Relaxed point defects in AgAsTeO6 (P-31c)

Each is one defect in a periodic cell, named by the atoms that it adds and removes. Nearby atoms may have rearranged, and its site needn't be the most stable one. Unless it was free, the lattice is the bulk crystal's, which may come from another functional.

One Ag vacancy (Ag7As8O48Te8, charge -1), loosely relaxed in r2SCAN:
71
Lattice="10.0454 0 0 5.0227 8.6996 0 0 0 10.6071" pbc="T T T"
Ag 12.556 4.35 -0.001
O 4.121 1.678 1.59
O 9.146 1.696 1.602
O 6.536 2.739 1.594
O 11.562 2.757 1.607
O 4.411 4.3 1.592
O 9.427 4.307 1.604
O 6.642 6.017 1.609
O 11.651 6.022 1.603
O 9.055 7.091 1.603
O 14.057 7.081 1.602
O 6.933 8.644 1.6
O 11.933 8.648 1.607
Te 2.501 1.45 2.64
Te 7.549 1.454 2.644
As 5.021 2.907 2.648
Te 5.017 5.818 2.643
As 7.529 7.269 2.649
As 10.037 2.898 2.654
Te 10.044 5.807 2.661
As 12.57 7.254 2.651
O 5.929 1.682 3.7
O 10.947 1.682 3.714
O 3.508 2.733 3.702
O 8.524 2.742 3.726
O 5.628 4.304 3.703
O 10.648 4.299 3.716
O 8.436 6.042 3.716
O 13.459 6.022 3.725
O 6.018 7.09 3.714
O 11.05 7.086 3.714
O 8.148 8.658 3.721
O 13.17 8.651 3.714
Ag 5.021 0.005 5.3
Ag 2.513 4.346 5.301
Ag 7.534 4.353 5.302
Ag 5.024 8.691 5.303
O 6.923 0.047 6.881
O 1.904 0.054 6.889
O 4.023 1.621 6.887
O 9.055 1.612 6.888
O 1.612 2.683 6.878
O 6.637 2.664 6.887
O 4.425 4.408 6.887
O 9.442 4.399 6.901
O 6.548 5.964 6.878
O 11.565 5.971 6.902
O 4.126 7.026 6.889
O 9.144 7.022 6.899
Te 5.029 2.899 7.941
As 7.545 1.434 7.953
As 2.504 1.452 7.953
Te 10.054 2.884 7.959
As 5.035 5.807 7.953
As 10.049 5.797 7.953
Te 7.528 7.25 7.958
Te 12.571 7.256 7.962
O 3.142 0.058 8.994
O 8.137 0.06 9.004
O 1.017 1.624 9.002
O 6.017 1.615 8.998
O 3.421 2.684 8.998
O 8.43 2.685 8.995
O 5.645 4.398 8.999
O 10.66 4.404 9.009
O 3.51 5.949 8.997
O 8.536 5.965 9.01
O 5.93 7.01 9
O 10.951 7.024 9.011
Ag 5.029 0.004 10.604
Ag 7.537 4.351 10.604

One Te vacancy (Ag8As8O48Te7, charge -4), loosely relaxed in r2SCAN:
71
Lattice="10.0454 0 0 5.0227 8.6996 0 0 0 10.6071" pbc="T T T"
Ag 0.191 0.004 0.237
Ag 4.917 0.161 0.228
Ag 2.431 4.17 0.235
Ag 7.53 4.366 0.187
O 4.167 1.72 1.502
O 11.518 2.746 1.531
O 6.928 8.613 1.533
O 9.124 1.637 1.579
O 6.555 2.744 1.594
O 4.397 4.337 1.575
O 9.41 4.297 1.604
O 6.631 6.029 1.585
O 11.644 6.032 1.593
O 9.088 7.091 1.589
O 14.063 7.077 1.592
O 11.954 8.644 1.596
Te 7.538 1.5 2.649
As 4.83 2.789 2.645
Te 5.07 5.78 2.644
As 12.553 7.248 2.65
As 10.245 2.787 2.655
Te 9.996 5.775 2.652
As 7.535 7.492 2.665
O 5.953 1.641 3.719
O 8.526 2.737 3.71
O 5.653 4.301 3.694
O 10.671 4.335 3.725
O 8.421 6.017 3.701
O 13.464 6.03 3.7
O 5.976 7.082 3.725
O 11.046 7.072 3.71
O 13.159 8.643 3.705
O 10.901 1.702 3.794
O 3.572 2.743 3.788
O 8.127 8.622 3.791
Ag 4.832 0.026 5.064
Ag 0.091 0.149 5.073
Ag 2.597 4.169 5.064
Ag 7.539 4.343 5.113
O 6.903 0.047 6.903
O 1.883 0.053 6.905
O 4.032 1.599 6.906
O 9.05 1.602 6.902
O 1.615 2.686 6.906
O 6.64 2.68 6.903
O 4.401 4.405 6.896
O 9.423 4.405 6.905
O 6.54 5.957 6.9
O 11.566 5.952 6.898
O 4.123 7.041 6.898
O 9.154 7.033 6.9
As 2.51 1.446 7.954
As 7.535 1.438 7.956
Te 5.024 2.898 7.952
Te 10.043 2.897 7.956
As 5.015 5.801 7.95
As 10.054 5.802 7.953
Te 7.535 7.246 7.951
Te 12.554 7.244 7.953
O 8.162 0.045 9.008
O 3.137 0.052 9.003
O 0.99 1.601 9.003
O 6.018 1.604 9.008
O 3.404 2.688 9
O 8.43 2.681 9.008
O 5.644 4.405 9.002
O 10.668 4.407 9.006
O 3.496 5.949 9.004
O 8.529 5.955 9.003
O 5.915 7.032 9.005
O 10.941 7.036 9.009

One Te vacancy (Ag8As8O48Te7, charge -2, atomic moments summing to 3.6 μB), loosely relaxed in r2SCAN:
71
Lattice="10.0454 0 0 5.0227 8.6996 0 0 0 10.6071" pbc="T T T"
Ag 4.955 0.194 0.221
Ag 12.437 4.206 0.203
Ag 7.537 4.335 0.16
Ag 5.235 8.675 0.227
O 4.157 1.68 1.558
O 9.135 1.657 1.57
O 6.529 2.734 1.58
O 11.563 2.77 1.56
O 4.396 4.324 1.587
O 9.449 4.295 1.587
O 6.644 6.019 1.6
O 11.66 6.038 1.593
O 9.09 7.094 1.58
O 14.078 7.083 1.598
O 6.918 8.618 1.578
O 11.958 8.654 1.595
Te 7.545 1.498 2.647
As 10.211 2.822 2.642
Te 10.02 5.787 2.649
As 4.876 2.821 2.653
Te 5.066 5.788 2.654
As 12.565 7.256 2.651
As 7.546 7.432 2.661
O 5.942 1.652 3.715
O 10.922 1.685 3.732
O 8.538 2.747 3.703
O 3.526 2.767 3.746
O 5.629 4.288 3.722
O 10.686 4.329 3.72
O 8.441 6.028 3.707
O 13.47 6.032 3.707
O 5.999 7.08 3.735
O 11.057 7.082 3.707
O 8.168 8.627 3.744
O 13.171 8.655 3.704
Ag 10.127 0.193 5.072
Ag 2.641 4.203 5.087
Ag 7.52 4.358 5.144
Ag 9.857 8.678 5.091
O 1.882 0.049 6.902
O 6.895 0.045 6.899
O 4.021 1.604 6.902
O 9.045 1.599 6.892
O 1.607 2.678 6.9
O 6.628 2.671 6.905
O 4.391 4.397 6.895
O 9.419 4.4 6.903
O 11.557 5.949 6.897
O 6.525 5.957 6.906
O 4.116 7.033 6.899
O 9.138 7.029 6.897
As 2.503 1.443 7.953
As 7.527 1.431 7.953
Te 5.016 2.895 7.954
Te 10.034 2.892 7.95
As 5.003 5.799 7.955
As 10.043 5.797 7.953
Te 7.525 7.241 7.956
Te 12.546 7.241 7.954
O 8.151 0.045 9.008
O 3.124 0.05 9.007
O 0.986 1.603 9.004
O 6.005 1.602 9.012
O 3.4 2.677 9.006
O 8.423 2.67 9.002
O 5.629 4.401 9.004
O 10.658 4.396 9.009
O 3.487 5.945 9.009
O 8.521 5.954 9.005
O 5.91 7.03 9.013
O 10.932 7.031 9.01

One Te vacancy (Ag8As8O48Te7, charge -3, atomic moments summing to 0.9 μB), loosely relaxed in r2SCAN:
71
Lattice="10.0454 0 0 5.0227 8.6996 0 0 0 10.6071" pbc="T T T"
Ag 0.215 0.003 0.242
Ag 4.915 0.182 0.235
Ag 12.46 4.186 0.222
Ag 7.528 4.351 0.164
O 4.151 1.7 1.564
O 9.116 1.654 1.563
O 6.541 2.741 1.592
O 11.527 2.764 1.552
O 4.398 4.331 1.576
O 9.422 4.303 1.594
O 6.634 6.02 1.597
O 11.654 6.033 1.594
O 9.084 7.083 1.581
O 14.072 7.081 1.595
O 6.922 8.612 1.594
O 11.955 8.646 1.593
Te 7.536 1.494 2.647
As 10.203 2.817 2.635
As 4.868 2.813 2.651
Te 5.06 5.78 2.651
Te 10.011 5.784 2.65
As 12.561 7.253 2.651
As 7.542 7.431 2.67
O 5.95 1.647 3.723
O 10.914 1.692 3.714
O 3.548 2.745 3.739
O 8.527 2.74 3.703
O 5.646 4.295 3.705
O 10.669 4.329 3.72
O 8.434 6.01 3.708
O 13.464 6.031 3.707
O 5.989 7.067 3.737
O 11.052 7.079 3.708
O 13.166 8.649 3.705
O 8.153 8.604 3.756
Ag 4.835 0.002 5.079
Ag 0.107 0.182 5.061
Ag 2.61 4.166 5.064
Ag 7.53 4.345 5.139
O 6.902 0.05 6.901
O 1.886 0.053 6.903
O 4.027 1.605 6.903
O 9.052 1.604 6.898
O 1.611 2.681 6.903
O 6.635 2.677 6.904
O 4.397 4.401 6.896
O 9.425 4.404 6.905
O 6.534 5.958 6.904
O 11.564 5.955 6.9
O 4.123 7.038 6.9
O 9.147 7.035 6.898
As 2.508 1.446 7.954
As 7.531 1.436 7.955
Te 5.022 2.898 7.952
Te 10.04 2.898 7.955
As 5.011 5.802 7.953
As 10.051 5.802 7.955
Te 7.531 7.245 7.953
Te 12.554 7.247 7.954
O 8.157 0.049 9.008
O 3.129 0.053 9.005
O 0.99 1.605 9.005
O 6.011 1.605 9.01
O 3.405 2.683 9.003
O 8.427 2.678 9.004
O 5.637 4.405 9.002
O 10.666 4.402 9.011
O 3.495 5.95 9.006
O 8.528 5.959 9.004
O 5.916 7.034 9.01
O 10.94 7.035 9.009

One Te vacancy (Ag8As8O48Te7, charge -1, atomic moments summing to 4.5 μB), loosely relaxed in r2SCAN:
71
Lattice="10.0454 0 0 5.0227 8.6996 0 0 0 10.6071" pbc="T T T"
Ag 7.535 4.336 0.142
Ag 4.985 0.217 0.2
Ag 12.421 4.243 0.186
Ag 5.231 8.645 0.219
O 11.58 2.794 1.534
O 6.925 8.649 1.543
O 4.16 1.659 1.577
O 9.156 1.669 1.572
O 6.527 2.74 1.585
O 4.389 4.32 1.601
O 9.459 4.309 1.585
O 6.649 6.048 1.583
O 11.67 6.05 1.595
O 9.096 7.118 1.579
O 14.092 7.089 1.591
O 11.972 8.665 1.596
Te 7.553 1.507 2.649
As 10.211 2.848 2.631
Te 10.031 5.808 2.649
As 12.579 7.27 2.65
As 7.556 7.445 2.648
As 4.881 2.826 2.667
Te 5.077 5.797 2.653
O 5.949 1.66 3.724
O 10.946 1.694 3.728
O 8.567 2.745 3.712
O 5.641 4.305 3.728
O 10.703 4.338 3.71
O 8.45 6.069 3.714
O 13.487 6.05 3.707
O 6.014 7.124 3.711
O 11.068 7.098 3.706
O 8.203 8.661 3.736
O 13.192 8.669 3.701
O 3.528 2.773 3.778
Ag 10.116 0.235 5.072
Ag 2.668 4.24 5.103
Ag 9.861 8.653 5.114
Ag 7.538 4.364 5.156
O 1.869 0.033 6.899
O 6.882 0.028 6.897
O 4.007 1.586 6.903
O 9.034 1.584 6.892
O 1.593 2.659 6.902
O 6.614 2.65 6.908
O 4.378 4.38 6.898
O 9.409 4.383 6.904
O 6.514 5.938 6.906
O 11.547 5.932 6.899
O 4.104 7.011 6.906
O 9.126 7.015 6.891
As 2.489 1.426 7.956
As 7.515 1.414 7.953
Te 5.003 2.877 7.957
Te 10.022 2.875 7.954
As 4.995 5.779 7.96
As 10.03 5.782 7.953
Te 7.512 7.224 7.953
Te 12.535 7.228 7.957
O 3.107 0.033 9.007
O 8.141 0.03 9.011
O 0.972 1.585 9.01
O 5.993 1.585 9.016
O 3.387 2.66 9.01
O 8.41 2.653 9.003
O 5.616 4.383 9.008
O 10.645 4.38 9.012
O 3.474 5.928 9.016
O 8.51 5.939 9.003
O 5.899 7.013 9.016
O 10.919 7.016 9.009

One As vacancy (Ag8As7O48Te8, charge -5), loosely relaxed in r2SCAN:
71
Lattice="10.0454 0 0 5.0227 8.6996 0 0 0 10.6071" pbc="T T T"
Ag 5.019 0.008 0.227
Ag 10.048 0.122 0.194
Ag 7.629 4.286 0.181
Ag 12.484 4.309 0.18
O 8.969 1.633 1.362
O 1.657 2.622 1.362
O 9.482 4.477 1.355
O 4.137 1.647 1.64
O 6.514 2.771 1.609
O 4.43 4.313 1.591
O 6.63 6.031 1.587
O 11.707 6.038 1.598
O 9.083 7.113 1.637
O 14.085 7.078 1.586
O 6.921 8.611 1.599
O 11.916 8.661 1.637
Te 10.058 5.609 2.647
As 12.508 7.288 2.649
Te 2.349 1.552 2.652
Te 7.7 1.552 2.656
As 5.027 2.843 2.656
Te 5.034 5.811 2.652
As 7.601 7.29 2.651
O 5.918 1.644 3.671
O 3.539 2.772 3.701
O 5.628 4.314 3.72
O 8.408 6.037 3.699
O 13.482 6.038 3.715
O 6.027 7.078 3.717
O 11.027 7.113 3.663
O 13.185 8.613 3.699
O 8.19 8.661 3.665
O 1.076 1.618 3.94
O 8.402 2.613 3.95
O 10.639 4.473 3.935
Ag 10.04 0.11 5.125
Ag 7.626 4.303 5.114
Ag 12.486 4.31 5.125
Ag 10.049 8.69 5.079
O 1.885 0.043 6.906
O 6.905 0.05 6.903
O 4.029 1.593 6.904
O 9.053 1.589 6.916
O 1.623 2.685 6.918
O 6.628 2.681 6.902
O 4.389 4.398 6.904
O 9.409 4.403 6.911
O 6.537 5.95 6.906
O 11.563 5.96 6.901
O 4.126 7.034 6.905
O 9.144 7.036 6.899
As 2.51 1.441 7.959
As 7.529 1.444 7.956
Te 5.017 2.891 7.955
Te 10.043 2.895 7.953
As 5.015 5.794 7.956
As 10.04 5.797 7.951
Te 7.531 7.246 7.956
Te 12.552 7.245 7.957
O 3.134 0.047 9.014
O 8.149 0.046 9.01
O 0.986 1.593 8.996
O 6.01 1.6 9.01
O 3.411 2.68 9.011
O 8.418 2.692 8.992
O 5.644 4.401 9.006
O 10.675 4.407 8.99
O 3.494 5.946 9.01
O 8.516 5.956 9.004
O 5.912 7.032 9.005
O 10.932 7.036 9.006

One As vacancy (Ag8As7O48Te8, charge -3, atomic moments summing to 1.8 μB), loosely relaxed in r2SCAN:
71
Lattice="10.0454 0 0 5.0227 8.6996 0 0 0 10.6071" pbc="T T T"
Ag 5.027 0.005 0.201
Ag 9.979 0.08 0.164
Ag 2.496 4.263 0.165
Ag 7.642 4.362 0.175
O 9.053 1.598 1.436
O 1.631 2.711 1.433
O 9.415 4.407 1.448
O 4.117 1.659 1.611
O 6.527 2.76 1.591
O 4.429 4.302 1.585
O 6.628 6.036 1.59
O 11.687 6.025 1.594
O 9.079 7.091 1.627
O 14.069 7.074 1.595
O 6.911 8.623 1.587
O 11.927 8.661 1.633
Te 2.376 1.535 2.644
As 5.025 2.838 2.647
Te 7.679 1.535 2.657
Te 10.052 5.64 2.656
Te 5.027 5.803 2.652
As 7.595 7.285 2.651
As 12.505 7.283 2.658
O 5.926 1.65 3.676
O 3.525 2.759 3.707
O 5.623 4.299 3.71
O 8.413 6.024 3.713
O 13.473 6.034 3.718
O 6.03 7.072 3.714
O 11.028 7.085 3.691
O 13.186 8.623 3.719
O 8.171 8.666 3.673
O 0.991 1.599 3.854
O 8.416 2.695 3.879
O 10.696 4.404 3.864
Ag 0.068 0.087 5.13
Ag 7.561 4.26 5.144
Ag 12.469 4.377 5.135
Ag 10.048 8.698 5.103
O 1.888 0.05 6.899
O 6.915 0.054 6.907
O 4.027 1.609 6.898
O 9.056 1.601 6.91
O 1.617 2.69 6.904
O 6.634 2.684 6.898
O 4.392 4.407 6.898
O 9.42 4.406 6.91
O 6.54 5.955 6.898
O 11.565 5.962 6.905
O 4.128 7.038 6.907
O 9.147 7.033 6.906
Te 5.022 2.898 7.95
As 2.51 1.449 7.95
As 7.536 1.45 7.956
Te 10.045 2.899 7.955
As 5.023 5.799 7.955
As 10.044 5.798 7.96
Te 7.531 7.247 7.955
Te 12.556 7.249 7.961
O 3.13 0.055 9.003
O 8.153 0.052 9.014
O 0.992 1.604 8.999
O 6.016 1.61 9.004
O 3.411 2.684 9.005
O 8.427 2.691 9.002
O 5.648 4.404 9.005
O 10.673 4.404 9.006
O 3.501 5.948 9.012
O 8.521 5.959 9.011
O 5.916 7.034 9.011
O 10.941 7.032 9.012

One As vacancy (Ag8As7O48Te8, charge -1, atomic moments summing to 3.7 μB), loosely relaxed in r2SCAN:
71
Lattice="10.0454 0 0 5.0227 8.6996 0 0 0 10.6071" pbc="T T T"
Ag 7.643 4.421 0.138
Ag 9.92 0.062 0.164
Ag 2.502 4.207 0.167
Ag 10.06 8.692 0.179
O 9.108 1.585 1.456
O 1.619 2.727 1.476
O 9.349 4.38 1.474
O 4.117 1.643 1.628
O 6.541 2.761 1.6
O 4.413 4.285 1.594
O 6.614 6.031 1.589
O 11.666 6.024 1.577
O 9.06 7.09 1.625
O 14.059 7.071 1.591
O 6.884 8.626 1.598
O 11.946 8.673 1.603
Te 10.035 5.661 2.646
As 12.5 7.275 2.647
Te 2.383 1.512 2.661
Te 7.658 1.52 2.653
As 5.016 2.837 2.657
Te 5.014 5.794 2.651
As 7.57 7.272 2.655
O 5.949 1.659 3.702
O 3.512 2.744 3.726
O 5.62 4.288 3.712
O 8.401 6.002 3.713
O 13.453 6.028 3.708
O 6.016 7.061 3.717
O 11.018 7.095 3.678
O 13.198 8.632 3.705
O 8.147 8.656 3.691
O 0.928 1.561 3.836
O 10.711 4.388 3.82
O 8.439 2.738 3.854
Ag 5.016 0.015 5.122
Ag 7.527 4.209 5.137
Ag 12.426 4.414 5.141
Ag 0.113 0.057 5.166
O 1.898 0.059 6.897
O 6.929 0.062 6.906
O 4.035 1.619 6.903
O 9.064 1.612 6.905
O 1.624 2.693 6.905
O 6.646 2.694 6.892
O 4.403 4.414 6.899
O 9.43 4.408 6.904
O 6.554 5.958 6.894
O 11.576 5.966 6.896
O 9.156 7.035 6.902
O 4.142 7.051 6.901
As 2.52 1.456 7.957
As 7.546 1.457 7.954
Te 5.032 2.905 7.952
Te 10.055 2.905 7.957
As 5.034 5.807 7.953
As 10.056 5.802 7.953
Te 7.544 7.255 7.953
Te 12.566 7.255 7.956
O 3.138 0.06 9.006
O 8.167 0.058 9.016
O 1 1.611 9.008
O 6.029 1.619 9.002
O 3.421 2.692 9.013
O 8.439 2.693 9.006
O 5.666 4.412 9.005
O 10.679 4.41 9.007
O 3.513 5.956 9.008
O 8.534 5.964 9.01
O 5.926 7.044 9.012
O 10.954 7.035 9.006

One As vacancy (Ag8As7O48Te8, charge -4, atomic moments summing to 0.9 μB), loosely relaxed in r2SCAN:
71
Lattice="10.0454 0 0 5.0227 8.6996 0 0 0 10.6071" pbc="T T T"
Ag 5.026 0.007 0.213
Ag 10.003 0.087 0.169
Ag 2.491 4.292 0.162
Ag 7.638 4.339 0.182
O 9.012 1.608 1.396
O 1.644 2.69 1.395
O 9.441 4.413 1.429
O 4.116 1.658 1.614
O 6.518 2.762 1.594
O 4.432 4.307 1.586
O 6.631 6.036 1.59
O 11.691 6.025 1.603
O 9.086 7.091 1.632
O 14.07 7.073 1.594
O 6.92 8.618 1.584
O 11.916 8.657 1.642
Te 2.356 1.549 2.638
As 5.024 2.835 2.647
As 7.603 7.289 2.649
Te 7.696 1.546 2.658
Te 10.051 5.617 2.661
Te 5.03 5.806 2.651
As 12.501 7.287 2.659
O 5.917 1.644 3.666
O 3.526 2.765 3.701
O 5.622 4.302 3.711
O 8.411 6.033 3.715
O 13.478 6.036 3.718
O 6.032 7.076 3.711
O 11.026 7.083 3.69
O 13.182 8.615 3.717
O 8.175 8.672 3.664
O 1.012 1.618 3.872
O 8.402 2.656 3.921
O 10.683 4.422 3.9
Ag 10.09 0.097 5.123
Ag 7.577 4.279 5.14
Ag 12.49 4.36 5.138
Ag 10.049 8.696 5.091
O 1.886 0.046 6.901
O 6.911 0.054 6.906
O 4.027 1.603 6.899
O 9.057 1.596 6.914
O 1.619 2.69 6.908
O 6.632 2.683 6.9
O 4.392 4.406 6.9
O 9.416 4.406 6.912
O 6.539 5.952 6.9
O 11.565 5.961 6.906
O 4.128 7.036 6.906
O 9.147 7.034 6.905
As 2.509 1.447 7.951
As 7.535 1.449 7.956
Te 5.022 2.896 7.951
Te 10.045 2.898 7.955
As 5.022 5.798 7.955
As 10.043 5.797 7.959
Te 7.529 7.246 7.955
Te 12.554 7.248 7.96
O 8.153 0.049 9.013
O 3.132 0.052 9.005
O 0.991 1.6 8.998
O 6.014 1.606 9.006
O 3.412 2.683 9.004
O 8.424 2.694 8.999
O 5.648 4.405 9.004
O 10.674 4.405 9.002
O 3.501 5.947 9.01
O 8.518 5.958 9.009
O 5.914 7.034 9.009
O 10.936 7.033 9.011

One As vacancy (Ag8As7O48Te8, charge -2, atomic moments summing to 2.8 μB), loosely relaxed in r2SCAN:
71
Lattice="10.0454 0 0 5.0227 8.6996 0 0 0 10.6071" pbc="T T T"
Ag 5.033 0.004 0.182
Ag 9.957 0.096 0.17
Ag 2.497 4.231 0.168
Ag 7.654 4.385 0.167
O 9.08 1.585 1.473
O 1.634 2.729 1.473
O 9.386 4.399 1.47
O 4.118 1.658 1.617
O 6.533 2.763 1.59
O 4.426 4.3 1.589
O 6.628 6.036 1.589
O 11.684 6.024 1.587
O 9.074 7.095 1.622
O 14.068 7.075 1.594
O 6.906 8.627 1.589
O 11.93 8.663 1.624
Te 10.046 5.663 2.648
Te 2.393 1.52 2.655
Te 7.656 1.522 2.655
As 5.024 2.845 2.65
Te 5.028 5.803 2.652
As 7.588 7.281 2.651
As 12.51 7.28 2.654
O 5.931 1.652 3.683
O 3.523 2.757 3.716
O 5.624 4.297 3.71
O 8.413 6.018 3.714
O 13.47 6.033 3.715
O 6.03 7.072 3.714
O 11.028 7.088 3.686
O 13.193 8.627 3.717
O 8.17 8.661 3.679
O 0.969 1.579 3.834
O 8.42 2.725 3.837
O 10.712 4.399 3.827
Ag 5.028 0.007 5.122
Ag 0.091 0.086 5.138
Ag 7.565 4.231 5.137
Ag 12.443 4.394 5.133
O 1.885 0.051 6.898
O 6.918 0.054 6.909
O 4.026 1.61 6.9
O 9.055 1.605 6.907
O 1.615 2.688 6.904
O 6.636 2.686 6.894
O 4.391 4.406 6.898
O 9.422 4.405 6.907
O 6.54 5.955 6.898
O 11.566 5.96 6.902
O 4.13 7.042 6.907
O 9.146 7.029 6.905
Te 5.022 2.898 7.949
As 2.51 1.448 7.953
As 7.536 1.45 7.956
Te 10.046 2.9 7.955
As 5.022 5.797 7.955
As 10.045 5.798 7.957
Te 7.533 7.248 7.955
Te 12.556 7.249 7.962
O 3.126 0.054 9.005
O 8.157 0.054 9.017
O 0.992 1.607 9.003
O 6.018 1.613 9.003
O 3.411 2.685 9.008
O 8.429 2.688 9.004
O 5.654 4.403 9.005
O 10.67 4.404 9.006
O 3.5 5.947 9.012
O 8.522 5.956 9.012
O 5.917 7.033 9.011
O 10.942 7.03 9.011

One interstitial O atom (Ag8As8O49Te8, charge -2), loosely relaxed in r2SCAN:
73
Lattice="10.0454 0 0 5.0227 8.6996 0 0 0 10.6071" pbc="T T T"
Ag 7.539 4.358 0.066
O 2.514 1.389 0.403
O 9.192 1.762 1.645
O 11.579 6.073 1.62
O 14.064 6.988 1.627
O 12.022 8.685 1.618
O 4.455 4.202 1.66
O 8.933 7.074 1.656
O 4.507 1.473 1.8
O 6.665 2.819 1.782
O 11.543 3.142 1.778
O 9.304 4.366 1.77
O 6.634 5.851 1.797
O 6.53 8.394 1.837
Te 2.511 1.431 2.255
As 12.554 7.253 2.647
Te 7.63 1.459 2.726
Te 4.972 5.707 2.741
Te 9.991 5.879 2.729
As 5.073 2.809 2.79
As 10.098 2.988 2.774
As 7.425 7.231 2.802
O 3.059 0.002 3.613
O 0.993 1.696 3.605
O 3.478 2.628 3.61
O 13.371 5.977 3.73
O 11.036 7.178 3.72
O 13.249 8.603 3.722
O 6.094 1.692 3.89
O 8.632 2.676 3.857
O 5.52 4.233 3.877
O 10.571 4.426 3.874
O 8.444 6.124 3.875
O 5.952 6.909 3.91
Ag 2.573 4.166 5.149
Ag 4.85 0.043 5.16
Ag 0.119 0.134 5.153
Ag 7.53 4.344 5.217
O 1.909 0.046 6.762
O 4.037 1.649 6.766
O 9.019 1.619 6.827
O 1.59 2.688 6.765
O 6.645 2.693 6.842
O 4.417 4.444 6.835
O 9.425 4.425 6.835
O 6.535 5.958 6.839
O 9.167 7.014 6.823
O 6.902 0.054 6.88
O 11.582 5.966 6.88
O 4.123 7.06 6.881
As 2.512 1.459 7.809
As 7.526 1.448 7.913
Te 5.026 2.923 7.862
Te 10.033 2.908 7.853
As 5.017 5.824 7.915
As 10.063 5.808 7.91
Te 7.544 7.248 7.851
Te 12.559 7.261 7.939
O 3.171 0.068 8.829
O 0.98 1.59 8.835
O 3.388 2.72 8.845
O 5.999 1.638 8.945
O 8.437 2.694 8.943
O 5.638 4.414 8.949
O 10.66 4.391 8.941
O 8.529 5.974 8.94
O 5.948 7.051 8.943
O 8.152 0.076 8.987
O 3.514 5.97 8.99
O 10.936 7.039 8.986
Ag 4.789 0.078 10.604
Ag 0.237 0.178 10.602
Ag 2.56 4.122 10.6

One interstitial O atom (Ag8As8O49Te8, charge -1, atomic moments summing to 0.9 μB), loosely relaxed in r2SCAN:
73
Lattice="10.0454 0 0 5.0227 8.6996 0 0 0 10.6071" pbc="T T T"
Ag 0.704 0.102 0.006
Ag 2.564 4.388 0.003
Ag 7.51 4.381 0.037
O 2.663 0.877 0.508
O 6.949 0.051 1.6
O 9.201 1.757 1.623
O 11.58 2.933 1.589
O 9.382 4.356 1.641
O 11.551 6.142 1.556
O 14.019 7.04 1.628
O 8.852 7.084 1.615
O 4.426 1.63 1.743
O 4.395 4.268 1.697
O 6.64 2.887 1.764
O 6.547 5.937 1.766
O 6.326 8.488 2.057
Te 2.54 1.424 2.391
As 12.505 7.317 2.627
Te 7.616 1.518 2.696
As 10.12 2.985 2.688
Te 9.968 5.89 2.651
As 5.063 2.895 2.798
Te 4.907 5.776 2.769
As 7.379 7.214 2.808
O 8.128 8.667 3.611
O 11.067 1.802 3.664
O 3.486 2.65 3.672
O 10.655 4.431 3.72
O 13.306 6.038 3.737
O 10.967 7.212 3.663
O 13.197 8.658 3.708
O 8.641 2.745 3.791
O 8.416 6.061 3.804
O 6.067 1.743 3.85
O 5.505 4.299 3.881
O 5.947 6.915 3.956
Ag 4.953 0.064 5.214
Ag 10.116 0.165 5.158
Ag 2.524 4.205 5.202
Ag 7.532 4.299 5.252
O 1.918 0.022 6.741
O 9.019 1.6 6.85
O 4.042 1.652 6.782
O 1.589 2.653 6.807
O 9.453 4.383 6.837
O 6.525 5.917 6.83
O 9.182 6.968 6.785
O 6.897 0.047 6.886
O 6.635 2.682 6.885
O 4.392 4.417 6.878
O 11.601 5.939 6.883
O 4.128 7.043 6.885
As 2.526 1.423 7.807
Te 7.562 7.21 7.805
As 7.521 1.434 7.939
Te 5.016 2.907 7.912
Te 10.032 2.875 7.89
As 5.017 5.808 7.92
As 10.074 5.772 7.9
Te 12.562 7.254 7.938
O 3.198 0.022 8.792
O 0.993 1.534 8.867
O 3.382 2.655 8.909
O 8.535 5.947 8.915
O 5.976 7.041 8.926
O 8.144 0.059 8.995
O 5.995 1.617 8.982
O 8.44 2.672 8.975
O 5.628 4.409 8.983
O 10.671 4.364 8.959
O 3.524 5.98 9.006
O 10.937 7.01 8.976
Ag 4.837 0.052 10.605

One interstitial Ag atom (Ag9As8O48Te8, charge +1), loosely relaxed in r2SCAN:
73
Lattice="10.0454 0 0 5.0227 8.6996 0 0 0 10.6071" pbc="T T T"
Ag 2.784 0.671 0.034
Ag 7.544 4.371 0.001
Ag 12.522 4.365 0.032
O 6.954 0.044 1.611
O 9.163 1.782 1.641
O 6.501 2.801 1.607
O 4.382 4.36 1.646
O 9.436 4.411 1.611
O 11.636 6.148 1.595
O 14.085 7.17 1.618
O 11.588 2.81 1.746
O 6.64 6.146 1.661
O 9.009 7.251 1.688
O 4.043 1.727 1.779
O 1.779 0.08 1.872
Te 7.536 1.555 2.677
As 5.022 2.986 2.716
As 10.029 3.027 2.704
Te 5.022 5.876 2.684
Te 10.035 5.92 2.676
As 12.567 7.344 2.674
As 7.512 7.334 2.805
Te 2.479 1.577 2.941
O 8.15 0.044 3.721
O 5.939 1.763 3.75
O 8.499 2.865 3.724
O 5.65 4.379 3.733
O 10.64 4.426 3.738
O 13.449 6.114 3.721
O 11.053 7.189 3.723
O 8.447 6.106 3.776
O 5.998 7.114 3.819
O 3.093 0.02 3.905
O 10.88 1.836 3.883
O 3.54 2.862 3.88
Ag 7.542 4.321 5.306
Ag 12.566 4.442 5.304
Ag 10.135 8.688 5.308
Ag 14.991 8.66 5.304
O 4.069 1.612 6.72
O 6.966 8.635 6.709
O 1.587 2.586 6.762
O 6.534 5.846 6.816
O 9.195 6.864 6.784
O 9.044 1.495 6.879
O 6.667 2.593 6.886
O 4.42 4.344 6.882
O 9.451 4.279 6.865
O 11.599 5.853 6.879
O 4.139 6.946 6.886
O 11.95 8.655 6.899
As 2.547 1.365 7.692
Te 7.575 7.126 7.791
As 7.539 1.357 7.946
Te 5.041 2.832 7.902
Te 10.06 2.776 7.908
As 5.046 5.721 7.938
As 10.066 5.668 7.905
Te 12.579 7.148 7.933
O 8.312 8.67 8.703
O 1.065 1.446 8.863
O 3.395 2.553 8.883
O 8.542 5.878 8.931
O 5.997 6.978 8.921
O 6.005 1.53 8.978
O 8.472 2.557 9.006
O 5.66 4.326 8.987
O 10.691 4.273 8.97
O 3.549 5.897 9.014
O 10.964 6.889 8.977
O 13.144 8.656 9.02
Ag 10.43 8.495 10.563
Ag 14.955 8.692 10.583
